Relaxed surfaces of Cu2InAlSe4 (I-4)

Miller indices refer to the conventional cell with roughly a = 5.7 Å, c = 11.2 Å. A slab's termination, or an adsorbate's site, needn't be the most stable one. Unless it was free, the lattice is the bulk crystal's, which may come from another functional.

A (101) slab (3 Al, 6 Cu, 3 In and 12 Se atoms), relaxed in r2SCAN+rVV10 with the first 10 atoms held:
24
Lattice="5.6717 0 0 -2.8358 6.3281 0 0 0 28.9539" pbc="T T F"
Cu 2.836 2.529 11.643
Se 4.345 0.734 12.24
In 0 5.057 12.911
Se 1.498 3.047 13.592
Al 0 1.258 14.179
Se -1.51 5.72 14.918
Cu 2.836 3.786 15.446
Se 4.174 1.859 15.963
Cu 0 6.315 16.714
Se 1.51 4.52 17.311
Se -1.257 3.26 7.168
Se 1.558 5.518 8.33
In 3.253 1.447 8.439
Al -0.005 3.864 9.055
Se 1.24 1.934 9.927
Cu 2.716 6.278 10.276
Se -1.496 4.424 10.891
In -0.014 2.538 17.992
Se 1.441 0.462 18.616
Al 2.743 5.034 19.341
Se 4.027 3.063 19.976
Cu 3.175 0.701 20.127
Cu 0.039 4.402 20.732
Se 1.761 5.703 21.381

A (110) slab (6 Al, 12 Cu, 6 In and 24 Se atoms), relaxed in r2SCAN+rVV10:
48
Lattice="8.021 0 0 0 11.3143 0 0 0 26.3714" pbc="T T F"
Se 0.214 1.16 6.837
Se 6.258 7.756 7.778
Cu 6.907 2.536 7.996
Al 1.86 2.055 8.23
In 3.807 0.142 8.84
Se 2.053 4.337 9.01
Cu 0.092 11.291 8.976
Cu 4.969 6.406 9.14
Se 1.891 9.631 9.111
Se 5.769 4.076 9.205
In 7.839 5.837 9.175
Se 6.142 9.828 9.154
Cu 2.017 2.775 10.89
Se 7.974 1.381 11.015
Se 4.022 7.208 11.129
Al 5.945 2.725 11.203
Al 1.999 8.535 11.173
Cu 6.042 8.651 11.217
Se 3.991 1.354 11.275
Se 8.018 7.198 11.378
Se 1.888 4.056 13.077
Se 6.151 4.185 13.098
Cu 0.072 5.616 13.161
In 3.969 5.592 13.159
In 0.042 11.249 13.212
Cu 3.939 11.273 13.211
Se 2.122 9.713 13.294
Se 5.88 9.842 13.273
Se 4.014 1.54 14.994
Se 0.02 7.011 15.096
Se 8.01 1.551 15.242
Al 2.011 2.878 15.198
Cu 5.989 2.993 15.155
Al 6.086 8.382 15.168
Se 4.057 7.038 15.357
Cu 1.993 8.432 15.481
In 4.192 0.179 17.197
Cu 7.063 0.748 17.231
Se 5.889 4.171 17.217
Se 6.263 9.733 17.167
Se 2.12 3.974 17.26
Cu 3.918 5.634 17.396
Se 1.958 9.994 17.362
In 0.203 5.799 17.531
Al 2.151 7.713 18.141
Cu 5.124 8.193 18.376
Se 5.773 2.098 18.593
Se 3.797 6.817 19.534

A (101) slab (3 Al, 6 Cu, 3 In and 12 Se atoms), relaxed in r2SCAN+rVV10 with the first 10 atoms held:
24
Lattice="5.6717 0 0 -2.8358 6.3281 0 0 0 29.0233" pbc="T T F"
Se -1.51 5.72 11.713
Cu 2.836 3.786 12.24
Se 4.174 1.859 12.757
Cu 0 6.315 13.508
Se 1.51 4.52 14.105
In 0 2.516 14.775
Se 1.498 0.506 15.456
Al 2.836 5.044 16.043
Se 4.162 3.178 16.783
Cu 2.836 1.245 17.311
Se -1.227 4.287 7.348
Cu 2.897 5.695 8.138
Cu 3.097 3.075 8.795
Se 4.237 0.804 9.064
In -0.158 5.043 9.569
Se 1.412 3.093 10.413
Al -0.02 1.224 10.972
Se 1.363 5.649 17.841
Cu -0.101 3.864 18.627
Se 1.393 1.983 19.093
In 2.86 6.197 19.926
Al 3.267 2.302 20.469
Se -1.239 4.315 20.699
Se 4.081 0.601 21.768

A (102) slab (6 Al, 12 Cu, 6 In and 24 Se atoms), relaxed in r2SCAN+rVV10 with the first 16 atoms held:
48
Lattice="5.6717 0 0 0 16.0214 0 0 0 24.5841" pbc="T T F"
Se 1.338 5.998 11.175
Se 1.51 2.093 11.293
Cu 0 3.985 11.295
Cu 0 7.99 11.295
Al 0 11.996 11.295
Se 1.498 13.879 11.305
In 0 16.001 11.295
Se 1.326 9.991 11.406
Se 4.174 12.001 13.178
Al 2.836 1.977 13.298
Se 4.334 3.86 13.307
In 2.836 5.982 13.298
Se 4.345 8.096 13.296
Cu 2.836 9.988 13.298
Cu 2.836 13.993 13.298
Se 4.162 15.994 13.409
Se 1.389 9.998 6.983
Se 1.529 13.911 6.994
Se 1.513 1.739 7.056
Se 1.599 6.055 7.271
Cu 0.456 8.048 7.843
Cu 0.45 11.974 7.83
Al 0.524 15.759 7.866
In 0.522 3.876 8.075
Cu 2.699 1.968 9.147
In 2.698 10.093 9.144
Cu 2.571 14.02 9.126
Se 4.2 15.991 9.154
Al 2.862 6.108 9.294
Se 4.296 7.978 9.338
Se 4.3 12.182 9.327
Se 4.056 3.966 9.47
Se 1.329 2.033 15.179
Se 1.356 14.113 15.209
Se 1.516 9.779 15.279
In 5.666 11.817 15.307
Cu 5.566 0.058 15.402
Se 1.308 5.911 15.396
Al 5.602 7.919 15.396
Cu 5.363 4.021 15.497
Al 3.23 14.049 16.592
Cu 3.3 6.028 16.724
Cu 3.348 9.958 16.728
In 3.376 2.16 16.754
Se 4.415 8.002 17.386
Se 4.157 12.073 17.425
Se 4.357 15.887 17.499
Se 4.431 4.2 17.671

A (121) slab (5 Al, 10 Cu, 5 In and 20 Se atoms), relaxed in r2SCAN+rVV10 with the first 15 atoms held:
40
Lattice="6.9345 0 0 0.0237 10.6029 0 0 0 26.5325" pbc="T T F"
Se 2.332 8.464 11.13
Al 3.467 2.275 11.501
Se 1.222 1.529 11.937
In 2.319 6.063 12.12
Se 6.807 5.258 12.458
Cu 1.172 9.85 12.739
Se 5.851 8.999 12.955
Cu 6.935 3.034 13.358
Se 4.628 2.407 13.605
Al 5.787 6.821 13.976
Se 3.541 6.075 14.412
In 4.615 0.005 14.595
Se 2.192 9.804 14.933
Cu 3.467 3.792 15.214
Se 1.212 2.942 15.43
Se 2.164 6.801 7.496
In 4.251 8.53 7.57
Se 1.009 10.381 7.884
Se 6.863 3.897 8.371
Cu 3.129 0.146 8.568
Cu 1.935 4.917 8.886
Al 1.083 8.238 9.033
In 0.185 1.667 9.527
Se 5.819 7.425 9.467
Se 4.677 0.726 10.131
Cu 5.969 5.112 10.179
Se 3.595 4.451 10.484
Cu 4.668 8.987 10.842
Se 0.115 6.951 16.013
Cu 2.527 7.611 16.024
Al 1.26 0.779 16.555
Se 5.856 0.07 16.89
In 0.065 4.565 17.126
Cu 5.473 8.324 17.079
Se 4.54 3.775 17.395
Cu 4.128 1.462 17.759
Se 3.515 7.802 18.178
Al 3.136 5.528 18.251
Se 2.214 0.684 18.656
Se 1.291 4.691 19.341
